Relaxed structures: C2/m HgCdO2(11-1) on P21/c SrNb2O6(011)

4 cells of HgCdO2(11-1) on 1 of SrNb2O6(011), with [101] along [100]; the film is strained by +4.5% and −1.4% in the plane and −0.4% along its normal. The learned potential PET-MAD placed the film on the substrate, for up to three pairs of terminations. DFT then relaxed up to 6 Å on each side of the interface, with the rest of the substrate held and the rest of the film rigid, and the same atoms of each slab alone.

The strained slab of C2/m HgCdO2(11-1) alone (32 Cd, 32 Hg and 64 O atoms), relaxed in r2SCAN+rVV10:
128
Lattice="7.6884 0 0 0.068 12.3395 0 0 0 33.6" pbc="T T F"
O 5.477 2.249 6.637
O 3.572 5.334 6.637
O 1.666 8.419 6.637
O 7.45 11.504 6.638
Hg 3.751 1.385 7.019
Hg 1.846 4.47 7.019
Hg 7.629 7.554 7.019
Hg 5.724 10.639 7.019
Cd 7.499 1.341 7.116
Cd 5.594 4.426 7.115
Cd 3.689 7.511 7.115
Cd 1.784 10.596 7.116
O 2.007 0.523 7.427
O 0.102 3.609 7.427
O 5.885 6.693 7.427
O 3.981 9.778 7.427
O 7.326 1.226 9.37
O 5.421 4.311 9.37
O 3.516 7.396 9.37
O 1.611 10.481 9.37
Cd 1.763 0.4 9.764
Hg 5.601 0.398 9.839
Hg 3.695 3.483 9.839
Cd 7.546 3.485 9.764
Hg 1.79 6.568 9.839
Cd 5.641 6.57 9.764
Cd 3.736 9.655 9.764
Hg 7.573 9.653 9.839
O 1.969 2.651 10.297
O 0.064 5.736 10.297
O 5.847 8.821 10.297
O 3.942 11.906 10.297
O 1.386 0.241 12.002
O 7.169 3.326 12.002
O 5.264 6.411 12.002
O 3.359 9.496 12.002
Cd 1.67 2.41 12.576
Hg 5.515 2.409 12.576
Hg 3.61 5.494 12.576
Cd 7.453 5.494 12.576
Hg 1.705 8.579 12.576
Cd 5.548 8.579 12.576
Cd 3.643 11.664 12.576
Hg 7.489 11.664 12.576
O 3.861 1.493 13.15
O 1.956 4.578 13.15
O 0.051 7.663 13.15
O 5.834 10.748 13.15
O 1.276 2.284 14.822
O 7.059 5.369 14.822
O 5.154 8.454 14.822
O 3.249 11.538 14.822
Cd 3.465 1.367 15.397
Hg 7.311 1.367 15.397
Cd 1.56 4.452 15.397
Hg 5.405 4.452 15.397
Hg 3.5 7.537 15.397
Cd 7.343 7.537 15.397
Hg 1.595 10.621 15.397
Cd 5.438 10.622 15.397
O 5.656 0.451 15.971
O 3.751 3.535 15.971
O 1.846 6.62 15.971
O 7.629 9.705 15.971
O 3.071 1.242 17.643
O 1.166 4.326 17.643
O 6.949 7.411 17.643
O 5.044 10.496 17.643
Hg 1.417 0.324 18.218
Cd 5.26 0.325 18.218
Cd 3.355 3.41 18.218
Hg 7.2 3.409 18.218
Cd 1.45 6.495 18.218
Hg 5.295 6.494 18.218
Hg 3.39 9.579 18.218
Cd 7.233 9.58 18.218
O 5.546 2.493 18.792
O 3.641 5.578 18.792
O 1.736 8.663 18.792
O 7.519 11.748 18.792
O 4.866 0.199 20.464
O 2.961 3.284 20.464
O 1.056 6.369 20.464
O 6.839 9.454 20.464
Hg 1.307 2.367 21.039
Cd 5.15 2.368 21.039
Cd 3.245 5.452 21.039
Hg 7.09 5.452 21.039
Cd 1.34 8.537 21.039
Hg 5.185 8.537 21.039
Hg 3.28 11.622 21.039
Cd 7.123 11.622 21.039
O 7.341 1.451 21.613
O 5.436 4.536 21.613
O 3.531 7.621 21.613
O 1.626 10.706 21.613
O 4.855 2.135 23.318
O 2.95 5.22 23.318
O 1.045 8.305 23.318
O 6.829 11.389 23.318
Hg 3.136 1.301 23.773
Hg 1.231 4.386 23.773
Hg 7.014 7.471 23.773
Hg 5.109 10.556 23.773
Cd 6.97 1.298 23.858
Cd 5.065 4.383 23.858
Cd 3.16 7.468 23.858
Cd 1.255 10.552 23.858
O 1.414 0.472 24.234
O 7.197 3.557 24.234
O 5.292 6.642 24.234
O 3.387 9.727 24.234
O 6.728 1.176 26.194
O 4.823 4.261 26.194
O 2.918 7.346 26.194
O 1.013 10.431 26.194
Cd 1.239 0.359 26.492
Cd 7.022 3.444 26.492
Cd 5.117 6.529 26.492
Cd 3.212 9.614 26.492
Hg 4.988 0.317 26.611
Hg 3.083 3.401 26.611
Hg 1.178 6.486 26.611
Hg 6.961 9.571 26.611
O 1.354 2.532 26.971
O 7.137 5.617 26.971
O 5.232 8.702 26.971
O 3.327 11.787 26.971

The interface (32 Cd, 32 Hg, 32 Nb, 160 O and 16 Sr atoms), relaxed in r2SCAN+rVV10:
272
Lattice="7.6884 0 0 0.068 12.3395 0 0 0 56" pbc="T T F"
Sr 5.852 2.685 7.271
O 0.457 5.996 7.33
O 3.548 5.989 7.318
Sr 2.015 7.868 7.521
O 2.014 10.557 7.854
O 0.277 3.164 8.193
O 3.728 3.166 8.191
O 5.855 11.012 8.303
O 4.09 8.848 8.491
O 7.626 8.851 8.483
O 0.28 0.423 8.568
O 3.631 0.425 8.592
O 5.845 4.806 8.566
Nb 0.127 10.934 8.592
Nb 3.847 10.937 8.596
Nb 0.146 4.992 8.758
Nb 3.846 4.99 8.753
O 5.824 1.787 9.423
O 2.001 5.1 9.491
Nb 0.125 2.006 9.975
Nb 3.98 2.013 9.972
O 2.005 8.199 10.077
O 4.329 6.471 10.197
O 7.382 6.472 10.208
O 1.997 2.018 10.286
Nb 0.076 8.268 10.298
Nb 4.057 8.282 10.306
O 0.316 10.611 10.377
O 3.693 10.611 10.384
O 4.153 3.711 10.717
O 7.526 3.698 10.706
O 5.856 8.841 10.714
O 7.381 0.97 11.54
O 4.259 0.98 11.562
Sr 5.862 11.292 11.607
Sr 1.992 4.251 11.905
Sr 5.845 5.147 11.874
O 3.563 8.536 12.272
O 0.425 8.552 12.283
Sr 2.012 10.64 12.308
O 1.949 0.755 13.041
O 0.333 5.719 13.174
O 3.654 5.716 13.17
O 4.205 11.376 13.429
O 7.525 11.377 13.434
Nb 3.713 1.162 13.51
Nb 7.643 1.193 13.539
O 5.832 7.374 13.497
O 0.43 3.023 13.628
O 3.501 3.029 13.658
O 5.798 1.372 13.827
Nb 7.677 7.501 13.812
Nb 3.748 7.507 13.854
O 5.842 4.389 14.328
O 1.983 7.645 14.46
Nb 4.077 4.527 14.934
Nb 0.148 4.532 14.976
O 2.026 10.661 14.961
O 4.323 9.005 15.13
O 7.394 9.01 15.16
Nb 0.182 10.841 15.249
O 1.992 4.659 15.291
Nb 4.111 10.871 15.278
O 0.299 0.656 15.354
O 3.62 0.657 15.359
O 4.171 6.318 15.618
O 7.491 6.314 15.613
O 5.876 11.279 15.747
Sr 5.804 1.401 16.516
O 4.289 3.545 16.528
O 7.36 3.524 16.506
Sr 1.986 6.813 16.9
Sr 5.838 7.75 16.869
O 3.535 11.017 17.241
Sr 1.952 0.822 17.253
O 0.464 11.039 17.263
O 1.949 3.284 18.022
O 0.333 8.248 18.156
O 3.654 8.245 18.151
O 4.137 1.566 18.41
O 7.457 1.567 18.415
Nb 3.713 3.691 18.491
Nb 7.643 3.722 18.52
O 5.832 9.903 18.478
O 0.43 5.553 18.609
O 3.501 5.558 18.639
O 5.798 3.901 18.808
Nb 3.748 10.036 18.835
Nb 7.677 10.03 18.793
O 5.842 6.918 19.309
O 1.983 10.174 19.441
O 1.958 0.851 19.942
Nb 4.077 7.056 19.915
Nb 0.148 7.061 19.957
O 4.323 11.534 20.111
O 7.394 11.539 20.141
Nb 0.114 1.03 20.23
Nb 4.043 1.061 20.259
O 0.299 3.185 20.335
O 3.62 3.186 20.34
O 1.992 7.188 20.272
O 4.171 8.847 20.599
O 7.491 8.843 20.595
O 5.808 1.468 20.728
Sr 5.832 3.911 21.53
O 4.25 5.997 21.471
O 7.418 5.999 21.481
Sr 1.97 9.413 21.905
Sr 5.839 10.279 21.865
O 0.363 1.288 22.231
O 3.494 1.267 22.196
Sr 1.925 3.314 22.175
O 1.963 5.742 23.03
O 0.268 10.886 23.1
O 3.701 10.854 23.079
O 4.086 3.967 23.409
Nb 3.792 6.277 23.437
O 5.776 0.269 23.471
Nb 0.096 6.236 23.507
O 3.539 8.1 23.549
O 7.538 4.011 23.613
O 5.811 6.31 23.627
O 0.411 8.068 23.62
Nb 3.837 0.267 23.77
Nb 7.675 0.283 23.811
O 1.939 0.468 24.258
O 5.828 9.409 24.346
Nb 3.955 9.627 24.97
Nb 7.71 9.645 25
O 1.995 9.8 25.11
O 4.08 1.804 25.175
Nb 3.944 3.658 25.212
O 7.492 1.858 25.263
O 3.687 5.753 25.257
O 0.207 5.788 25.367
Nb 0.021 3.681 25.479
O 4.193 11.421 25.53
O 7.572 11.461 25.582
O 2.006 3.598 25.679
O 5.664 4.059 26.033
Sr 5.787 6.834 26.086
O 4.128 8.593 26.471
O 7.426 8.71 26.511
Sr 2.088 12.044 26.471
O 7.679 3.897 27.689
Hg 1.671 4.821 28.312
O 3.459 10.603 28.385
O 1.743 0.977 28.545
O 5.724 6.953 28.518
Cd 3.567 8.141 28.581
Hg 5.302 11.254 28.646
Cd 7.373 1.848 28.691
Cd 5.47 4.795 28.692
Hg 3.503 1.834 28.793
Hg 7.457 7.871 28.855
O 3.303 5.715 28.99
O 5.283 2.641 29.117
O 7.121 11.951 29.123
Cd 1.46 11.028 29.213
O 1.47 8.806 29.281
O 3.808 8.136 30.867
O 7.585 2.034 30.958
O 5.715 5.021 30.959
Cd 3.582 5.899 31.354
Hg 5.513 8.961 31.423
O 1.829 11.245 31.359
Hg 1.622 2.845 31.466
Cd 5.476 2.831 31.47
Hg 7.433 5.853 31.466
Cd 1.688 8.896 31.519
Cd 7.363 12.111 31.492
Hg 3.581 12.094 31.619
O 5.247 0.609 31.983
O 3.349 3.658 31.962
O 1.466 6.657 32.004
O 7.204 9.818 31.973
O 5.833 2.975 33.69
O 3.928 6.06 33.69
O 2.023 9.145 33.69
O 0.118 12.23 33.69
Hg 1.704 0.808 34.265
Cd 5.549 0.807 34.265
Cd 3.644 3.892 34.265
Hg 7.487 3.893 34.265
Cd 1.739 6.977 34.265
Hg 5.582 6.977 34.265
Hg 3.677 10.062 34.265
Cd 7.522 10.062 34.265
O 3.358 1.724 34.839
O 1.453 4.809 34.839
O 7.236 7.894 34.839
O 5.331 10.979 34.839
O 5.943 0.933 36.511
O 4.038 4.018 36.511
O 2.133 7.103 36.511
O 0.228 10.188 36.511
Cd 3.754 1.849 37.086
Hg 7.597 1.85 37.086
Cd 1.849 4.934 37.086
Hg 5.692 4.935 37.086
Hg 3.787 8.02 37.086
Cd 7.632 8.019 37.086
Hg 1.882 11.105 37.086
Cd 5.727 11.104 37.086
O 1.563 2.766 37.66
O 7.346 5.851 37.66
O 5.441 8.936 37.66
O 3.536 12.021 37.66
O 4.148 1.975 39.332
O 2.243 5.06 39.332
O 0.338 8.145 39.332
O 6.121 11.23 39.332
Cd 1.959 2.892 39.907
Hg 5.802 2.892 39.907
Cd 0.054 5.977 39.907
Hg 3.897 5.977 39.907
Hg 1.992 9.062 39.907
Cd 5.837 9.062 39.907
Hg 0.087 12.147 39.907
Cd 3.932 12.146 39.907
O 1.673 0.724 40.481
O 7.456 3.808 40.481
O 5.551 6.893 40.481
O 3.646 9.978 40.481
O 2.353 3.018 42.153
O 0.448 6.103 42.153
O 6.231 9.187 42.153
O 4.326 12.272 42.153
Cd 2.069 0.849 42.728
Hg 5.912 0.85 42.728
Cd 0.164 3.934 42.728
Hg 4.007 3.935 42.728
Hg 2.102 7.02 42.728
Cd 5.947 7.019 42.728
Hg 0.196 10.104 42.728
Cd 4.042 10.104 42.728
O 7.566 1.766 43.302
O 5.661 4.851 43.302
O 3.756 7.936 43.302
O 1.851 11.021 43.302
O 2.364 1.082 45.007
O 0.458 4.167 45.007
O 6.242 7.252 45.007
O 4.337 10.337 45.007
Cd 0.249 1.919 45.547
Hg 4.083 1.916 45.462
Hg 2.178 5.001 45.462
Cd 6.032 5.004 45.547
Hg 0.273 8.085 45.462
Cd 4.127 8.089 45.547
Cd 2.222 11.174 45.547
Hg 6.056 11.17 45.462
O 5.805 2.744 45.923
O 3.9 5.829 45.923
O 1.995 8.914 45.923
O 0.09 11.999 45.923
O 0.491 2.04 47.883
O 6.274 5.125 47.883
O 4.369 8.21 47.883
O 2.464 11.295 47.883
Cd 5.98 2.858 48.181
Cd 4.075 5.943 48.181
Cd 2.17 9.028 48.181
Cd 0.265 12.113 48.181
Hg 2.231 2.9 48.3
Hg 0.326 5.985 48.3
Hg 6.109 9.07 48.3
Hg 4.204 12.155 48.3
O 5.865 0.685 48.66
O 3.96 3.769 48.66
O 2.055 6.854 48.66
O 0.15 9.939 48.66
